Relaxed structures: R-3m CdCN2(01-12) on P-3m1 SrZn2P2(0001)

4 cells of CdCN2(01-12) on 5 of SrZn2P2(0001), with [2-1-10] along [1-100]; the film is strained by −0.3% and −3.6% in the plane and +3.2% along its normal. The learned potential PET-MAD placed the film on the substrate, for up to three pairs of terminations. DFT then relaxed up to 6 Å on each side of the interface, with the rest of the substrate held and the rest of the film rigid, and the same atoms of each slab alone.

The strained slab of R-3m CdCN2(01-12) alone (28 C, 28 Cd and 56 N atoms), relaxed in r2SCAN+rVV10:
112
Lattice="0 7.0461 0 -10.1701 -3.523 0 0 0 32" pbc="T T F"
N -9.19 -0.889 6.827
N -4.104 -0.889 6.827
N -9.19 2.634 6.827
N -4.104 2.634 6.827
C -8.069 -0.888 7.302
C -2.984 -0.888 7.303
C -8.069 2.635 7.303
C -2.984 2.635 7.302
Cd -5.439 0.873 7.384
Cd -0.354 0.873 7.384
Cd -5.439 4.396 7.384
Cd -0.354 4.396 7.384
N -6.924 -0.887 7.781
N -6.924 2.636 7.781
N -1.839 2.636 7.781
N -1.839 6.159 7.781
N -5.144 0.875 9.692
N -0.058 0.875 9.692
N -5.143 4.398 9.692
N -0.058 4.398 9.691
C -9.129 -2.648 10.231
Cd -6.594 -0.888 10.178
C -9.129 0.875 10.231
C -4.044 0.875 10.231
Cd -6.594 2.635 10.178
Cd -1.509 2.635 10.178
C -4.044 4.398 10.231
Cd -1.509 6.158 10.178
N -8.025 -2.649 10.764
N -8.025 0.874 10.764
N -2.94 0.874 10.764
N -2.94 4.397 10.764
N -6.136 -0.841 12.514
N -6.136 2.682 12.514
N -1.051 2.682 12.514
N -1.051 6.205 12.514
C -10.141 -0.915 13.087
C -5.056 -0.915 13.087
Cd -7.601 0.846 13.086
Cd -2.515 0.846 13.086
C -10.141 2.608 13.087
C -5.056 2.608 13.087
Cd -7.601 4.369 13.086
Cd -2.515 4.369 13.086
N -9.059 -0.983 13.659
N -3.974 -0.983 13.659
N -9.059 2.54 13.659
N -3.974 2.54 13.659
N -7.278 0.921 15.427
N -2.192 0.921 15.427
N -7.278 4.444 15.427
N -2.192 4.444 15.427
Cd -8.742 -0.916 15.999
Cd -3.657 -0.916 15.999
C -6.197 0.847 16
C -1.112 0.847 16
Cd -8.742 2.607 15.999
Cd -3.657 2.607 15.999
C -6.197 4.37 16
C -1.112 4.37 16
N -5.116 0.778 16.572
N -0.031 0.778 16.572
N -5.116 4.301 16.572
N -0.031 4.301 16.572
N -8.419 -0.841 18.34
N -3.334 -0.841 18.34
N -8.419 2.682 18.34
N -3.334 2.682 18.34
Cd -9.883 -2.677 18.912
C -7.339 -0.915 18.913
Cd -9.883 0.846 18.912
Cd -4.798 0.846 18.912
C -7.339 2.608 18.913
C -2.254 2.608 18.913
Cd -4.798 4.369 18.912
C -2.254 6.131 18.913
N -6.257 -0.983 19.485
N -6.257 2.54 19.485
N -1.172 2.54 19.485
N -1.172 6.063 19.485
N -9.461 -2.702 21.236
N -9.461 0.821 21.236
N -4.376 0.821 21.236
N -4.376 4.344 21.236
C -8.352 -2.704 21.756
Cd -5.8 -0.941 21.822
C -8.352 0.819 21.756
C -3.267 0.819 21.756
Cd -5.8 2.582 21.822
Cd -0.715 2.582 21.822
C -3.267 4.342 21.756
Cd -0.715 6.104 21.822
N -7.249 0.819 22.282
N -2.164 0.819 22.282
N -7.249 4.342 22.282
N -2.164 4.342 22.282
N -5.492 -0.946 24.234
N -5.492 2.577 24.234
N -0.407 2.577 24.234
N -0.407 6.1 24.234
Cd -6.969 0.816 24.607
Cd -1.884 0.816 24.607
Cd -6.969 4.339 24.607
Cd -1.884 4.339 24.607
C -9.427 -0.943 24.695
C -4.342 -0.943 24.695
C -9.427 2.58 24.695
C -4.342 2.58 24.695
N -8.297 -0.943 25.145
N -3.212 -0.943 25.145
N -8.297 2.58 25.145
N -3.212 2.58 25.145
